Relaxed structures from a DFT study of SiMe2Cl2 adsorbed on bare Ir(111)

They can include metastable forms and reference structures, such as a clean host or a free molecule. Learned potentials proposed many of the starting structures, and made any amorphous part.

A slab (C2Cl2H6Ir64Si), relaxed in r2SCAN+rVV10 with the first 32 atoms held:
75
Lattice="10.8437 0 0 -5.4218 9.3909 0 0 0 28" pbc="T T F"
Ir 0 1.565 5
Ir 2.711 1.565 5
Ir 5.422 1.565 5
Ir 8.133 1.565 5
Ir -1.355 3.913 5
Ir 1.355 3.913 5
Ir 4.066 3.913 5
Ir 6.777 3.913 5
Ir -2.711 6.261 5
Ir 0 6.261 5
Ir 2.711 6.261 5
Ir 5.422 6.261 5
Ir -4.066 8.608 5
Ir -1.355 8.608 5
Ir 1.355 8.608 5
Ir 4.066 8.608 5
Ir 1.355 0.783 7.213
Ir 4.066 0.783 7.213
Ir 6.777 0.783 7.213
Ir 9.488 0.783 7.213
Ir 0 3.13 7.213
Ir 2.711 3.13 7.213
Ir 5.422 3.13 7.213
Ir 8.133 3.13 7.213
Ir -1.355 5.478 7.213
Ir 1.355 5.478 7.213
Ir 4.066 5.478 7.213
Ir 6.777 5.478 7.213
Ir -2.711 7.826 7.213
Ir 0 7.826 7.213
Ir 2.711 7.826 7.213
Ir 5.422 7.826 7.213
Ir 1.358 2.346 9.392
Ir 4.071 2.344 9.391
Ir 6.785 2.345 9.391
Ir -1.35 2.35 9.409
Ir -2.7 4.689 9.407
Ir -0.001 4.689 9.411
Ir 2.716 4.692 9.389
Ir 5.427 4.692 9.388
Ir -4.061 7.04 9.39
Ir -1.35 7.038 9.391
Ir 1.362 7.04 9.387
Ir 4.072 7.039 9.388
Ir -5.416 9.388 9.389
Ir -2.705 9.388 9.39
Ir 0.005 9.387 9.392
Ir 2.717 9.386 9.386
Ir 0.016 1.546 11.56
Ir 8.126 1.548 11.556
Ir 2.717 1.561 11.565
Ir 5.426 1.561 11.565
Ir -1.348 3.91 11.623
Ir 1.377 3.908 11.561
Ir 4.072 3.91 11.562
Ir 6.762 3.906 11.558
Ir -2.712 6.275 11.56
Ir 0.009 6.272 11.559
Ir 2.718 6.26 11.562
Ir 5.426 6.258 11.563
Ir -4.062 8.605 11.563
Ir -1.35 8.608 11.564
Ir 1.361 8.606 11.563
Ir 4.07 8.605 11.563
Cl -1.62 3.763 14.22
H 1.856 3.946 14.183
H 0.293 6.675 14.181
C 1.457 3.728 15.181
C -0.102 6.442 15.178
H 1.324 2.648 15.267
H -1.103 6.871 15.257
Si -0.125 4.624 15.457
H 2.197 4.052 15.917
H 0.546 6.92 15.917
Cl -0.831 4.222 17.342

A slab (C2Cl2H6Ir64Si), relaxed in r2SCAN+rVV10 with the first 32 atoms held:
75
Lattice="10.8437 0 0 -5.4218 9.3909 0 0 0 28" pbc="T T F"
Ir 0 1.565 5
Ir 2.711 1.565 5
Ir 5.422 1.565 5
Ir 8.133 1.565 5
Ir -1.355 3.913 5
Ir 1.355 3.913 5
Ir 4.066 3.913 5
Ir 6.777 3.913 5
Ir -2.711 6.261 5
Ir 0 6.261 5
Ir 2.711 6.261 5
Ir 5.422 6.261 5
Ir -4.066 8.608 5
Ir -1.355 8.608 5
Ir 1.355 8.608 5
Ir 4.066 8.608 5
Ir 1.355 0.783 7.213
Ir 4.066 0.783 7.213
Ir 6.777 0.783 7.213
Ir 9.488 0.783 7.213
Ir 0 3.13 7.213
Ir 2.711 3.13 7.213
Ir 5.422 3.13 7.213
Ir 8.133 3.13 7.213
Ir -1.355 5.478 7.213
Ir 1.355 5.478 7.213
Ir 4.066 5.478 7.213
Ir 6.777 5.478 7.213
Ir -2.711 7.826 7.213
Ir 0 7.826 7.213
Ir 2.711 7.826 7.213
Ir 5.422 7.826 7.213
Ir -1.35 2.345 9.395
Ir 1.36 2.345 9.39
Ir 4.072 2.345 9.392
Ir 6.783 2.345 9.391
Ir -2.702 4.69 9.398
Ir 0.003 4.694 9.411
Ir 2.716 4.693 9.39
Ir 5.427 4.692 9.39
Ir -4.062 7.04 9.388
Ir -1.346 7.038 9.399
Ir 1.36 7.04 9.396
Ir 4.073 7.04 9.387
Ir -5.416 9.386 9.388
Ir -2.706 9.388 9.39
Ir 0.005 9.387 9.391
Ir 2.718 9.387 9.385
Ir 0.011 1.555 11.56
Ir 2.715 1.562 11.565
Ir 5.427 1.562 11.565
Ir 8.131 1.556 11.558
Ir -1.356 3.904 11.586
Ir 1.373 3.902 11.56
Ir 4.071 3.91 11.565
Ir 6.773 3.907 11.562
Ir -2.716 6.263 11.56
Ir 0.007 6.264 11.591
Ir 2.727 6.256 11.559
Ir 5.426 6.258 11.562
Ir -4.062 8.606 11.562
Ir -1.353 8.616 11.562
Ir 1.363 8.616 11.558
Ir 4.071 8.606 11.563
H -3.118 6.473 14.179
Cl -1.414 3.584 14.533
Cl 0.247 6.461 14.477
C -2.865 6.352 15.239
Si -1.282 5.44 15.444
H 7.16 5.808 15.717
H -2.792 7.349 15.681
H 0.201 4.628 17.224
C -0.743 5.171 17.19
H -1.496 4.595 17.732
H -0.611 6.13 17.695

A slab (C2Cl2H6Ir64Si), relaxed in r2SCAN+rVV10 with the first 32 atoms held:
75
Lattice="10.8437 0 0 -5.4218 9.3909 0 0 0 28" pbc="T T F"
Ir 0 1.565 5
Ir 2.711 1.565 5
Ir 5.422 1.565 5
Ir 8.133 1.565 5
Ir -1.355 3.913 5
Ir 1.355 3.913 5
Ir 4.066 3.913 5
Ir 6.777 3.913 5
Ir -2.711 6.261 5
Ir 0 6.261 5
Ir 2.711 6.261 5
Ir 5.422 6.261 5
Ir -4.066 8.608 5
Ir -1.355 8.608 5
Ir 1.355 8.608 5
Ir 4.066 8.608 5
Ir 1.355 0.783 7.213
Ir 4.066 0.783 7.213
Ir 6.777 0.783 7.213
Ir 9.488 0.783 7.213
Ir 0 3.13 7.213
Ir 2.711 3.13 7.213
Ir 5.422 3.13 7.213
Ir 8.133 3.13 7.213
Ir -1.355 5.478 7.213
Ir 1.355 5.478 7.213
Ir 4.066 5.478 7.213
Ir 6.777 5.478 7.213
Ir -2.711 7.826 7.213
Ir 0 7.826 7.213
Ir 2.711 7.826 7.213
Ir 5.422 7.826 7.213
Ir -1.349 2.344 9.388
Ir 1.361 2.345 9.388
Ir 4.072 2.342 9.391
Ir 6.784 2.345 9.386
Ir -2.705 4.691 9.387
Ir 0.006 4.693 9.389
Ir 2.717 4.693 9.391
Ir 5.427 4.693 9.391
Ir -4.059 7.041 9.391
Ir -1.35 7.048 9.41
Ir 1.359 7.042 9.391
Ir 4.072 7.04 9.39
Ir -5.416 9.388 9.39
Ir -2.7 9.385 9.407
Ir 0 9.385 9.409
Ir 2.716 9.388 9.389
Ir 0.004 1.563 11.563
Ir 2.709 1.581 11.558
Ir 5.433 1.579 11.556
Ir 8.138 1.563 11.563
Ir -1.35 3.907 11.562
Ir 1.361 3.909 11.562
Ir 4.072 3.911 11.565
Ir 6.782 3.909 11.563
Ir -2.716 6.248 11.559
Ir 0.015 6.245 11.561
Ir 2.718 6.257 11.565
Ir 5.425 6.256 11.564
Ir -4.08 8.602 11.56
Ir -1.349 8.603 11.623
Ir 1.38 8.604 11.56
Ir 4.071 8.607 11.563
H -2.78 5.715 14.179
H 0.352 5.873 14.183
Cl -1.372 8.902 14.221
C -2.802 6.173 15.175
C 0.323 6.333 15.178
H -3.705 6.78 15.254
H 1.159 7.03 15.256
Si -1.287 7.177 15.456
H -2.852 5.369 15.913
H 0.455 5.54 15.919
Cl -1.33 7.988 17.34

A slab (C2Cl2H6Ir64Si), relaxed in r2SCAN+rVV10 with the first 32 atoms held:
75
Lattice="10.8437 0 0 -5.4218 9.3909 0 0 0 28" pbc="T T F"
Ir 0 1.565 5
Ir 2.711 1.565 5
Ir 5.422 1.565 5
Ir 8.133 1.565 5
Ir -1.355 3.913 5
Ir 1.355 3.913 5
Ir 4.066 3.913 5
Ir 6.777 3.913 5
Ir -2.711 6.261 5
Ir 0 6.261 5
Ir 2.711 6.261 5
Ir 5.422 6.261 5
Ir -4.066 8.608 5
Ir -1.355 8.608 5
Ir 1.355 8.608 5
Ir 4.066 8.608 5
Ir 1.355 0.783 7.213
Ir 4.066 0.783 7.213
Ir 6.777 0.783 7.213
Ir 9.488 0.783 7.213
Ir 0 3.13 7.213
Ir 2.711 3.13 7.213
Ir 5.422 3.13 7.213
Ir 8.133 3.13 7.213
Ir -1.355 5.478 7.213
Ir 1.355 5.478 7.213
Ir 4.066 5.478 7.213
Ir 6.777 5.478 7.213
Ir -2.711 7.826 7.213
Ir 0 7.826 7.213
Ir 2.711 7.826 7.213
Ir 5.422 7.826 7.213
Ir 1.368 2.344 9.388
Ir 6.775 2.336 9.396
Ir 9.488 2.341 9.385
Ir 4.078 2.364 9.424
Ir 0.005 4.691 9.38
Ir 2.721 4.69 9.395
Ir 5.427 4.688 9.391
Ir 8.134 4.685 9.391
Ir -1.344 7.047 9.386
Ir 1.381 7.043 9.444
Ir 4.069 7.041 9.391
Ir 6.762 7.025 9.418
Ir -5.419 9.387 9.384
Ir -2.7 9.389 9.378
Ir 0.011 9.39 9.41
Ir 2.705 9.388 9.404
Ir 0.008 1.562 11.562
Ir 2.697 1.552 11.556
Ir 8.163 1.578 11.553
Ir -1.348 3.912 11.563
Ir 1.323 3.893 11.557
Ir 4.066 3.871 11.582
Ir 6.818 3.903 11.554
Ir -0.018 6.242 11.556
Ir -2.69 6.258 11.563
Ir 2.684 6.263 11.583
Ir 5.473 6.282 11.588
Ir -4.059 8.616 11.557
Ir -1.385 8.592 11.554
Ir 1.364 8.598 11.628
Ir 4.093 8.638 11.554
Ir 5.431 1.559 11.672
Cl 4.068 5.481 13.502
Si 5.594 1.263 13.964
Cl 1.294 8.739 14.123
H 3.508 0.031 14.527
H 7.688 2.477 14.529
C 4.047 0.888 14.938
H 3.379 1.754 14.887
C 6.677 2.427 14.94
H 6.25 3.434 14.893
H 4.286 0.69 15.987
H 6.73 2.121 15.988

A slab (C2Cl2H6Ir64Si), relaxed in r2SCAN+rVV10 with the first 32 atoms held:
75
Lattice="10.8437 0 0 -5.4218 9.3909 0 0 0 28" pbc="T T F"
Ir 0 1.565 5
Ir 2.711 1.565 5
Ir 5.422 1.565 5
Ir 8.133 1.565 5
Ir -1.355 3.913 5
Ir 1.355 3.913 5
Ir 4.066 3.913 5
Ir 6.777 3.913 5
Ir -2.711 6.261 5
Ir 0 6.261 5
Ir 2.711 6.261 5
Ir 5.422 6.261 5
Ir -4.066 8.608 5
Ir -1.355 8.608 5
Ir 1.355 8.608 5
Ir 4.066 8.608 5
Ir 1.355 0.783 7.213
Ir 4.066 0.783 7.213
Ir 6.777 0.783 7.213
Ir 9.488 0.783 7.213
Ir 0 3.13 7.213
Ir 2.711 3.13 7.213
Ir 5.422 3.13 7.213
Ir 8.133 3.13 7.213
Ir -1.355 5.478 7.213
Ir 1.355 5.478 7.213
Ir 4.066 5.478 7.213
Ir 6.777 5.478 7.213
Ir -2.711 7.826 7.213
Ir 0 7.826 7.213
Ir 2.711 7.826 7.213
Ir 5.422 7.826 7.213
Ir 4.094 2.33 9.418
Ir 6.784 2.345 9.385
Ir 9.477 2.34 9.417
Ir 1.364 2.351 9.39
Ir -2.703 4.692 9.381
Ir 0.006 4.698 9.384
Ir 2.711 4.695 9.384
Ir 5.426 4.695 9.384
Ir -4.053 7.039 9.388
Ir -1.346 7.04 9.412
Ir 4.063 7.038 9.392
Ir 1.349 7.058 9.426
Ir -5.416 9.387 9.385
Ir -2.697 9.376 9.411
Ir -0.002 9.38 9.415
Ir 2.71 9.384 9.388
Ir 0.018 1.564 11.562
Ir 2.694 1.583 11.559
Ir 5.384 1.606 11.585
Ir 8.185 1.588 11.585
Ir -1.351 3.909 11.551
Ir 1.358 3.908 11.561
Ir 4.062 3.925 11.562
Ir 6.773 3.945 11.554
Ir -2.741 6.244 11.552
Ir 2.728 6.242 11.564
Ir 5.421 6.256 11.561
Ir -4.085 8.605 11.558
Ir -1.383 8.604 11.63
Ir 1.387 8.573 11.572
Ir 4.103 8.588 11.555
Ir -0.001 6.233 11.676
Cl 6.836 0.837 13.476
Si -0.277 6.456 13.966
Cl -1.351 8.406 14.114
H -2.457 5.355 14.455
H 1.907 7.473 14.61
H -1.089 4.3 14.819
C -1.453 5.331 14.882
C 1.239 6.717 15.021
H 1.79 5.772 15.06
H -1.509 5.616 15.937
H 0.959 6.996 16.041

A slab (C2Cl2H6Ir64Si), relaxed in rev-vdW-DF2 with the first 32 atoms held:
75
Lattice="10.9141 0 0 -5.4571 9.4519 0 0 0 28.182" pbc="T T F"
Ir 0 1.575 5.033
Ir 2.729 1.575 5.033
Ir 5.457 1.575 5.033
Ir 8.186 1.575 5.033
Ir -1.364 3.938 5.033
Ir 1.364 3.938 5.033
Ir 4.092 3.938 5.033
Ir 6.821 3.938 5.033
Ir -2.729 6.302 5.033
Ir 0 6.302 5.033
Ir 2.729 6.302 5.033
Ir 5.457 6.302 5.033
Ir -4.092 8.664 5.033
Ir -1.364 8.664 5.033
Ir 1.364 8.664 5.033
Ir 4.092 8.664 5.033
Ir 1.364 0.788 7.26
Ir 4.092 0.788 7.26
Ir 6.821 0.788 7.26
Ir 9.55 0.788 7.26
Ir 0 3.15 7.26
Ir 2.729 3.15 7.26
Ir 5.457 3.15 7.26
Ir 8.186 3.15 7.26
Ir -1.364 5.514 7.26
Ir 1.364 5.514 7.26
Ir 4.092 5.514 7.26
Ir 6.821 5.514 7.26
Ir -2.729 7.877 7.26
Ir 0 7.877 7.26
Ir 2.729 7.877 7.26
Ir 5.457 7.877 7.26
Ir 2.733 4.723 9.449
Ir 5.461 4.724 9.449
Ir 1.37 7.086 9.448
Ir 4.098 7.086 9.45
Ir 2.734 9.448 9.448
Ir -1.36 2.366 9.468
Ir 1.367 2.361 9.452
Ir 4.097 2.36 9.452
Ir 6.828 2.361 9.452
Ir -2.719 4.721 9.467
Ir -0.002 4.72 9.469
Ir -4.088 7.086 9.451
Ir -1.36 7.085 9.451
Ir -5.453 9.449 9.45
Ir -2.724 9.45 9.452
Ir 0.004 9.449 9.452
Ir 0.014 1.559 11.636
Ir 2.734 1.572 11.64
Ir 5.46 1.572 11.64
Ir 8.178 1.561 11.632
Ir 1.383 3.935 11.636
Ir 4.097 3.937 11.637
Ir 6.807 3.933 11.634
Ir -2.73 6.315 11.636
Ir 0.007 6.312 11.634
Ir 2.734 6.301 11.638
Ir 5.46 6.3 11.638
Ir -4.09 8.662 11.639
Ir -1.361 8.665 11.639
Ir 1.369 8.663 11.638
Ir 4.096 8.662 11.639
Ir -1.357 3.937 11.693
Cl -1.637 3.786 14.344
H 1.821 3.916 14.308
H 0.24 6.693 14.308
C 1.448 3.731 15.332
C -0.111 6.467 15.33
H 1.317 2.647 15.461
H -1.11 6.907 15.458
Si -0.14 4.639 15.609
H 2.209 4.086 16.043
H 0.582 6.942 16.043
Cl -0.862 4.228 17.501

A slab (C2Cl2H6Ir64Si), relaxed in vdW-DF2 with the first 32 atoms held:
75
Lattice="11.2731 0 0 -5.6365 9.7628 0 0 0 29.1088" pbc="T T F"
Ir 0 1.627 5.198
Ir 2.818 1.627 5.198
Ir 5.637 1.627 5.198
Ir 8.455 1.627 5.198
Ir -1.409 4.068 5.198
Ir 1.409 4.068 5.198
Ir 4.227 4.068 5.198
Ir 7.045 4.068 5.198
Ir -2.818 6.509 5.198
Ir 0 6.509 5.198
Ir 2.818 6.509 5.198
Ir 5.637 6.509 5.198
Ir -4.227 8.949 5.198
Ir -1.409 8.949 5.198
Ir 1.409 8.949 5.198
Ir 4.227 8.949 5.198
Ir 1.409 0.814 7.499
Ir 4.227 0.814 7.499
Ir 7.045 0.814 7.499
Ir 9.864 0.814 7.499
Ir 0 3.254 7.499
Ir 2.818 3.254 7.499
Ir 5.637 3.254 7.499
Ir 8.455 3.254 7.499
Ir -1.409 5.695 7.499
Ir 1.409 5.695 7.499
Ir 4.227 5.695 7.499
Ir 7.045 5.695 7.499
Ir -2.818 8.136 7.499
Ir 0 8.136 7.499
Ir 2.818 8.136 7.499
Ir 5.637 8.136 7.499
Ir 2.82 -0.001 9.76
Ir 5.638 -0.001 9.76
Ir -1.408 2.441 9.764
Ir 1.41 2.44 9.759
Ir 4.229 2.439 9.76
Ir 7.048 2.44 9.76
Ir -2.816 4.88 9.763
Ir 0 4.88 9.764
Ir 2.821 4.881 9.757
Ir 5.637 4.881 9.758
Ir -4.226 7.322 9.759
Ir -1.408 7.321 9.759
Ir 1.412 7.322 9.757
Ir 4.229 7.321 9.758
Ir -5.635 9.761 9.759
Ir 2.82 9.761 9.758
Ir 0.005 1.621 12.02
Ir 2.821 1.625 12.023
Ir 5.639 1.626 12.023
Ir 8.453 1.622 12.019
Ir -1.407 4.066 12.034
Ir 1.418 4.066 12.019
Ir 4.23 4.067 12.022
Ir 7.042 4.065 12.019
Ir -2.818 6.513 12.02
Ir 0.004 6.513 12.019
Ir 2.821 6.507 12.022
Ir 5.639 6.507 12.022
Ir -4.226 8.948 12.022
Ir -1.407 8.948 12.023
Ir 1.412 8.948 12.022
Ir 4.229 8.948 12.022
H 0.279 6.685 14.948
H 1.696 3.821 14.954
Cl -1.711 3.929 15.354
C 1.454 3.727 16.018
C 0.057 6.555 16.012
H 1.298 2.67 16.242
H -0.878 7.074 16.234
Si -0.067 4.736 16.424
H 2.31 4.084 16.597
H 0.86 7.021 16.59
Cl -0.518 4.518 18.455

A slab (C2Cl2H6Ir64Si), relaxed in rev-vdW-DF2 with the first 32 atoms held:
75
Lattice="10.9141 0 0 -5.4571 9.4519 0 0 0 28.182" pbc="T T F"
Ir 0 1.575 5.033
Ir 2.729 1.575 5.033
Ir 5.457 1.575 5.033
Ir 8.186 1.575 5.033
Ir -1.364 3.938 5.033
Ir 1.364 3.938 5.033
Ir 4.092 3.938 5.033
Ir 6.821 3.938 5.033
Ir -2.729 6.302 5.033
Ir 0 6.302 5.033
Ir 2.729 6.302 5.033
Ir 5.457 6.302 5.033
Ir -4.092 8.664 5.033
Ir -1.364 8.664 5.033
Ir 1.364 8.664 5.033
Ir 4.092 8.664 5.033
Ir 1.364 0.788 7.26
Ir 4.092 0.788 7.26
Ir 6.821 0.788 7.26
Ir 9.55 0.788 7.26
Ir 0 3.15 7.26
Ir 2.729 3.15 7.26
Ir 5.457 3.15 7.26
Ir 8.186 3.15 7.26
Ir -1.364 5.514 7.26
Ir 1.364 5.514 7.26
Ir 4.092 5.514 7.26
Ir 6.821 5.514 7.26
Ir -2.729 7.877 7.26
Ir 0 7.877 7.26
Ir 2.729 7.877 7.26
Ir 5.457 7.877 7.26
Ir 1.372 2.367 9.45
Ir 6.826 2.36 9.448
Ir -2.721 4.723 9.442
Ir 0.005 4.73 9.446
Ir 2.728 4.726 9.444
Ir 5.46 4.726 9.445
Ir -4.082 7.086 9.449
Ir -5.452 9.449 9.446
Ir 4.119 2.347 9.477
Ir 9.538 2.355 9.476
Ir -1.356 7.087 9.473
Ir 1.356 7.103 9.486
Ir 4.089 7.085 9.451
Ir -2.715 9.438 9.471
Ir -0.003 9.442 9.476
Ir 2.727 9.446 9.451
Ir 0.018 1.575 11.638
Ir 2.709 1.594 11.635
Ir -1.361 3.936 11.626
Ir 1.366 3.935 11.637
Ir 4.086 3.952 11.638
Ir 6.816 3.971 11.629
Ir -2.759 6.285 11.627
Ir 2.745 6.283 11.639
Ir 5.455 6.298 11.637
Ir 1.395 8.627 11.645
Ir 4.128 8.644 11.63
Ir -4.113 8.662 11.634
Ir 5.417 1.618 11.657
Ir 8.238 1.6 11.658
Ir -0.002 6.275 11.749
Ir -1.393 8.661 11.703
Cl 6.88 0.845 13.563
Si -0.28 6.496 14.057
Cl -1.357 8.464 14.2
H -2.474 5.396 14.557
H 1.915 7.529 14.702
H -1.096 4.336 14.933
C -1.463 5.375 14.988
C 1.244 6.767 15.118
H 1.8 5.816 15.163
H -1.517 5.673 16.047
H 0.957 7.052 16.143

A slab (C2Cl2H6Ir64Si), relaxed in vdW-DF2 with the first 32 atoms held:
75
Lattice="11.2731 0 0 -5.6365 9.7628 0 0 0 29.1088" pbc="T T F"
Ir 0 1.627 5.198
Ir 2.818 1.627 5.198
Ir 5.637 1.627 5.198
Ir 8.455 1.627 5.198
Ir -1.409 4.068 5.198
Ir 1.409 4.068 5.198
Ir 4.227 4.068 5.198
Ir 7.045 4.068 5.198
Ir -2.818 6.509 5.198
Ir 0 6.509 5.198
Ir 2.818 6.509 5.198
Ir 5.637 6.509 5.198
Ir -4.227 8.949 5.198
Ir -1.409 8.949 5.198
Ir 1.409 8.949 5.198
Ir 4.227 8.949 5.198
Ir 1.409 0.814 7.499
Ir 4.227 0.814 7.499
Ir 7.045 0.814 7.499
Ir 9.864 0.814 7.499
Ir 0 3.254 7.499
Ir 2.818 3.254 7.499
Ir 5.637 3.254 7.499
Ir 8.455 3.254 7.499
Ir -1.409 5.695 7.499
Ir 1.409 5.695 7.499
Ir 4.227 5.695 7.499
Ir 7.045 5.695 7.499
Ir -2.818 8.136 7.499
Ir 0 8.136 7.499
Ir 2.818 8.136 7.499
Ir 5.637 8.136 7.499
Ir -2.809 4.881 9.745
Ir 2.814 4.877 9.745
Ir 5.636 4.883 9.747
Ir 1.411 2.445 9.76
Ir 4.257 2.419 9.796
Ir 7.048 2.439 9.755
Ir 9.84 2.427 9.796
Ir 0.003 4.887 9.751
Ir -4.217 7.323 9.754
Ir -1.399 7.317 9.779
Ir 1.393 7.326 9.77
Ir 4.22 7.318 9.755
Ir -2.803 9.748 9.784
Ir -5.635 9.761 9.751
Ir -0.006 9.753 9.79
Ir 2.813 9.759 9.76
Ir 0.015 1.623 12.019
Ir 2.793 1.647 12.018
Ir 5.604 1.678 12.05
Ir -1.408 4.076 12.005
Ir 1.407 4.07 12.017
Ir 4.217 4.087 12.017
Ir 7.036 4.125 11.997
Ir -2.848 6.495 12.002
Ir 2.831 6.489 12.015
Ir 5.629 6.513 12.016
Ir -4.252 8.949 12.016
Ir 1.44 8.883 11.984
Ir 4.25 8.932 12.011
Ir 8.498 1.656 12.063
Ir -1.431 8.947 12.083
Ir 0.005 6.48 12.229
Cl 7.1 1.29 14.157
Si -0.194 6.765 14.578
Cl -1.363 8.712 14.737
H -2.288 5.49 15.14
H 1.91 8.002 15.184
H -0.831 4.575 15.55
C -1.285 5.571 15.562
H 2.021 6.28 15.575
C 1.36 7.152 15.587
H -1.364 5.904 16.601
H 1.088 7.368 16.625
